Relaxed structures from a DFT study of the solute Cu on the (110) surface of W (Im-3m); unreconstructed, with the step along [1-11], on the vicinal (5 4 -1) surface with terraces 11.6 Å wide, one Cu per 8.2 Å of step

They can include metastable forms, forms that only their symmetry keeps from distorting, and reference structures, such as a clean host or a free molecule. Many lattices were held, and may come from another functional.

A slab (23 W atoms), relaxed in PBEsol with the first 11 atoms held:
23
Lattice="2.7336 0 0 0 11.8105 0 0 0 24.7" pbc="T T F"
W 0.911 7.592 5.492
W 1.822 10.123 5.979
W 0 0.844 6.466
W 0.911 3.374 6.954
W 1.822 5.905 7.441
W 0 8.436 7.928
W 0.911 10.967 8.415
W 1.822 1.687 8.902
W 0 4.218 9.389
W 0.911 6.749 9.876
W 1.822 9.28 10.363
W 0.001 -0.001 10.843
W 0.902 2.539 11.317
W 1.789 5.084 11.843
W 2.699 7.598 12.327
W 0.904 10.121 12.796
W 1.824 0.838 13.273
W 2.718 3.375 13.755
W 0.888 5.928 14.307
W 1.83 8.453 14.671
W 2.721 10.982 15.163
W 0.942 1.657 15.62
W 1.876 4.123 16.027

A slab (1 Cu and 68 W atoms), relaxed in PBEsol with the first 33 atoms held:
69
Lattice="8.2008 0 0 0 11.8105 0 0 0 24.7" pbc="T T F"
W 0.911 7.592 5.492
W 3.645 7.592 5.492
W 6.378 7.592 5.492
W 1.822 10.123 5.979
W 4.556 10.123 5.979
W 7.29 10.123 5.979
W 0 0.844 6.466
W 2.734 0.844 6.466
W 5.467 0.844 6.466
W 0.911 3.374 6.954
W 3.645 3.374 6.954
W 6.378 3.374 6.954
W 1.822 5.905 7.441
W 4.556 5.905 7.441
W 7.29 5.905 7.441
W 0 8.436 7.928
W 2.734 8.436 7.928
W 5.467 8.436 7.928
W 0.911 10.967 8.415
W 3.645 10.967 8.415
W 6.378 10.967 8.415
W 1.822 1.687 8.902
W 4.556 1.687 8.902
W 7.29 1.687 8.902
W 0 4.218 9.389
W 2.734 4.218 9.389
W 5.467 4.218 9.389
W 0.911 6.749 9.876
W 3.645 6.749 9.876
W 6.378 6.749 9.876
W 1.822 9.28 10.363
W 4.556 9.28 10.363
W 7.29 9.28 10.363
W 0.001 0.001 10.838
W 2.737 0.003 10.84
W 5.467 11.807 10.839
W 0.907 2.541 11.315
W 3.636 2.535 11.323
W 6.368 2.539 11.312
W 1.792 5.087 11.843
W 4.526 5.082 11.84
W 7.259 5.082 11.844
W 2.697 7.599 12.33
W 5.43 7.602 12.323
W 8.161 7.598 12.334
W 0.913 10.126 12.77
W 3.638 10.126 12.792
W 6.396 10.131 12.814
W 7.288 0.85 13.249
W 1.807 0.826 13.282
W 4.558 0.831 13.268
W 2.72 3.373 13.754
W 5.46 3.369 13.756
W 8.195 3.375 13.752
W 0.892 5.931 14.308
W 3.622 5.936 14.304
W 6.366 5.919 14.303
W 7.282 8.427 14.652
W 1.826 8.481 14.656
W 4.571 8.455 14.668
Cu 8.19 10.977 15.117
W 2.774 11.012 15.164
W 5.414 10.961 15.155
W 6.419 1.64 15.585
W 0.964 1.678 15.62
W 3.663 1.652 15.616
W 1.855 4.127 16.032
W 4.607 4.106 16.019
W 7.345 4.115 16.025

A slab (1 Cu and 68 W atoms), relaxed in PBEsol with the first 33 atoms held:
69
Lattice="8.2008 0 0 0 11.8105 0 0 0 24.7" pbc="T T F"
W 0.911 7.592 5.492
W 3.645 7.592 5.492
W 6.378 7.592 5.492
W 1.822 10.123 5.979
W 4.556 10.123 5.979
W 7.29 10.123 5.979
W 0 0.844 6.466
W 2.734 0.844 6.466
W 5.467 0.844 6.466
W 0.911 3.374 6.954
W 3.645 3.374 6.954
W 6.378 3.374 6.954
W 1.822 5.905 7.441
W 4.556 5.905 7.441
W 7.29 5.905 7.441
W 0 8.436 7.928
W 2.734 8.436 7.928
W 5.467 8.436 7.928
W 0.911 10.967 8.415
W 3.645 10.967 8.415
W 6.378 10.967 8.415
W 1.822 1.687 8.902
W 4.556 1.687 8.902
W 7.29 1.687 8.902
W 0 4.218 9.389
W 2.734 4.218 9.389
W 5.467 4.218 9.389
W 0.911 6.749 9.876
W 3.645 6.749 9.876
W 6.378 6.749 9.876
W 1.822 9.28 10.363
W 4.556 9.28 10.363
W 7.29 9.28 10.363
W 0.006 0 10.847
W 2.739 11.806 10.843
W 5.473 11.807 10.842
W 0.908 2.537 11.314
W 3.644 2.529 11.31
W 6.375 2.539 11.313
W 1.785 5.08 11.827
W 4.517 5.08 11.833
W 7.275 5.089 11.845
W 2.684 7.579 12.337
W 5.431 7.594 12.327
W 8.166 7.593 12.33
W 0.911 10.119 12.802
W 3.642 10.12 12.797
W 6.383 10.112 12.799
W 1.832 0.833 13.277
W 4.57 0.832 13.269
W 7.304 0.845 13.272
W 2.734 3.371 13.719
W 5.469 3.377 13.737
W 0.003 3.407 13.753
W 3.596 5.917 14.302
W 6.326 5.933 14.273
Cu 0.792 6.033 14.41
W 4.56 8.449 14.664
W 1.855 8.476 14.663
W 7.3 8.454 14.676
W 2.718 10.978 15.17
W 5.459 10.992 15.158
W 8.19 10.997 15.158
W 0.989 1.686 15.631
W 3.688 1.669 15.616
W 6.441 1.697 15.608
W 1.915 4.131 15.954
W 4.622 4.122 16.009
W 7.335 4.18 15.992

A slab (1 Cu and 68 W atoms), relaxed in PBEsol with the first 33 atoms held:
69
Lattice="8.2008 0 0 0 11.8105 0 0 0 24.7" pbc="T T F"
W 0.911 7.592 5.492
W 3.645 7.592 5.492
W 6.378 7.592 5.492
W 1.822 10.123 5.979
W 4.556 10.123 5.979
W 7.29 10.123 5.979
W 0 0.844 6.466
W 2.734 0.844 6.466
W 5.467 0.844 6.466
W 0.911 3.374 6.954
W 3.645 3.374 6.954
W 6.378 3.374 6.954
W 1.822 5.905 7.441
W 4.556 5.905 7.441
W 7.29 5.905 7.441
W 0 8.436 7.928
W 2.734 8.436 7.928
W 5.467 8.436 7.928
W 0.911 10.967 8.415
W 3.645 10.967 8.415
W 6.378 10.967 8.415
W 1.822 1.687 8.902
W 4.556 1.687 8.902
W 7.29 1.687 8.902
W 0 4.218 9.389
W 2.734 4.218 9.389
W 5.467 4.218 9.389
W 0.911 6.749 9.876
W 3.645 6.749 9.876
W 6.378 6.749 9.876
W 1.822 9.28 10.363
W 4.556 9.28 10.363
W 7.29 9.28 10.363
W 2.732 0.001 10.845
W 5.465 0.004 10.842
W 8.199 11.809 10.84
W 0.898 2.537 11.318
W 3.634 2.541 11.323
W 6.37 2.542 11.323
W 1.789 5.082 11.849
W 4.526 5.09 11.834
W 7.259 5.082 11.844
W 2.699 7.597 12.33
W 5.433 7.596 12.333
W 8.17 7.602 12.322
W 0.903 10.123 12.796
W 3.637 10.123 12.795
W 6.37 10.124 12.8
W 1.815 0.841 13.274
W 4.555 0.832 13.271
W 7.288 0.84 13.271
W 2.737 3.359 13.72
W 0.01 3.382 13.772
W 5.459 3.377 13.752
W 0.87 5.95 14.305
W 3.613 5.891 14.293
W 6.358 5.928 14.304
W 4.562 8.446 14.666
W 7.3 8.45 14.683
W 1.821 8.451 14.675
W 2.728 10.982 15.146
W 0 10.977 15.167
W 5.464 10.978 15.161
W 0.91 1.641 15.613
W 3.652 1.694 15.594
W 6.406 1.664 15.609
Cu 1.904 4.132 15.973
W 4.654 4.141 16.017
W 7.285 4.093 16.021

A slab (1 Cu and 69 W atoms), relaxed in PBEsol with the first 33 atoms held:
70
Lattice="8.2008 0 0 0 11.8105 0 0 0 24.7" pbc="T T F"
W 0.911 7.592 5.492
W 3.645 7.592 5.492
W 6.378 7.592 5.492
W 1.822 10.123 5.979
W 4.556 10.123 5.979
W 7.29 10.123 5.979
W 0 0.844 6.466
W 2.734 0.844 6.466
W 5.467 0.844 6.466
W 0.911 3.374 6.954
W 3.645 3.374 6.954
W 6.378 3.374 6.954
W 1.822 5.905 7.441
W 4.556 5.905 7.441
W 7.29 5.905 7.441
W 0 8.436 7.928
W 2.734 8.436 7.928
W 5.467 8.436 7.928
W 0.911 10.967 8.415
W 3.645 10.967 8.415
W 6.378 10.967 8.415
W 1.822 1.687 8.902
W 4.556 1.687 8.902
W 7.29 1.687 8.902
W 0 4.218 9.389
W 2.734 4.218 9.389
W 5.467 4.218 9.389
W 0.911 6.749 9.876
W 3.645 6.749 9.876
W 6.378 6.749 9.876
W 1.822 9.28 10.363
W 4.556 9.28 10.363
W 7.29 9.28 10.363
W 2.735 -0.001 10.844
W 0 11.809 10.845
W 5.466 11.809 10.845
W 0.901 2.54 11.318
W 3.634 2.538 11.318
W 6.37 2.537 11.319
W 1.79 5.083 11.84
W 4.537 5.074 11.823
W 7.266 5.085 11.846
W 2.699 7.602 12.331
W 5.437 7.603 12.321
W 8.171 7.604 12.332
W 0.9 10.131 12.791
W 3.634 10.121 12.805
W 6.364 10.118 12.801
W 1.822 0.84 13.274
W 4.555 0.838 13.277
W 7.286 0.839 13.274
W 2.717 3.377 13.758
W 5.457 3.372 13.754
W 8.187 3.375 13.76
W 3.67 5.91 14.245
W 0.894 5.934 14.333
W 6.376 5.927 14.293
W 4.544 8.443 14.703
W 1.811 8.48 14.705
W 7.284 8.452 14.674
W 2.726 10.984 15.173
W 5.449 10.978 15.164
W 8.191 10.98 15.16
W 0.935 1.644 15.623
W 3.672 1.677 15.622
W 6.398 1.67 15.618
W 7.326 4.127 16.032
W 4.589 4.179 16.031
W 1.854 4.115 16.051
Cu 2.661 6.631 16.371

A slab (1 Cu and 69 W atoms), relaxed in PBEsol with the first 33 atoms held:
70
Lattice="8.2008 0 0 0 11.8105 0 0 0 24.7" pbc="T T F"
W 0.911 7.592 5.492
W 3.645 7.592 5.492
W 6.378 7.592 5.492
W 1.822 10.123 5.979
W 4.556 10.123 5.979
W 7.29 10.123 5.979
W 0 0.844 6.466
W 2.734 0.844 6.466
W 5.467 0.844 6.466
W 0.911 3.374 6.954
W 3.645 3.374 6.954
W 6.378 3.374 6.954
W 1.822 5.905 7.441
W 4.556 5.905 7.441
W 7.29 5.905 7.441
W 0 8.436 7.928
W 2.734 8.436 7.928
W 5.467 8.436 7.928
W 0.911 10.967 8.415
W 3.645 10.967 8.415
W 6.378 10.967 8.415
W 1.822 1.687 8.902
W 4.556 1.687 8.902
W 7.29 1.687 8.902
W 0 4.218 9.389
W 2.734 4.218 9.389
W 5.467 4.218 9.389
W 0.911 6.749 9.876
W 3.645 6.749 9.876
W 6.378 6.749 9.876
W 1.822 9.28 10.363
W 4.556 9.28 10.363
W 7.29 9.28 10.363
W 0.002 11.809 10.843
W 2.735 11.807 10.845
W 5.467 11.808 10.843
W 0.902 2.537 11.316
W 3.635 2.537 11.315
W 6.368 2.539 11.314
W 1.791 5.08 11.84
W 4.527 5.082 11.843
W 7.258 5.085 11.842
W 2.711 7.59 12.307
W 5.444 7.601 12.329
W 8.169 7.599 12.329
W 0.904 10.119 12.806
W 3.639 10.119 12.798
W 6.369 10.121 12.798
W 1.821 0.841 13.276
W 4.546 0.834 13.274
W 7.279 0.852 13.257
W 2.718 3.372 13.754
W 5.448 3.375 13.753
W 8.183 3.377 13.753
W 0.891 5.92 14.299
W 3.624 5.927 14.299
W 6.362 5.929 14.31
W 1.85 8.414 14.668
W 4.571 8.453 14.672
W 7.305 8.455 14.707
W 2.712 10.975 15.209
W 5.437 10.981 15.169
W 8.145 11.013 15.173
W 0.949 1.663 15.625
W 3.674 1.656 15.626
W 6.405 1.656 15.612
W 1.88 4.123 16.026
W 4.613 4.128 16.025
W 7.337 4.12 16.027
Cu 1.093 9.505 16.802
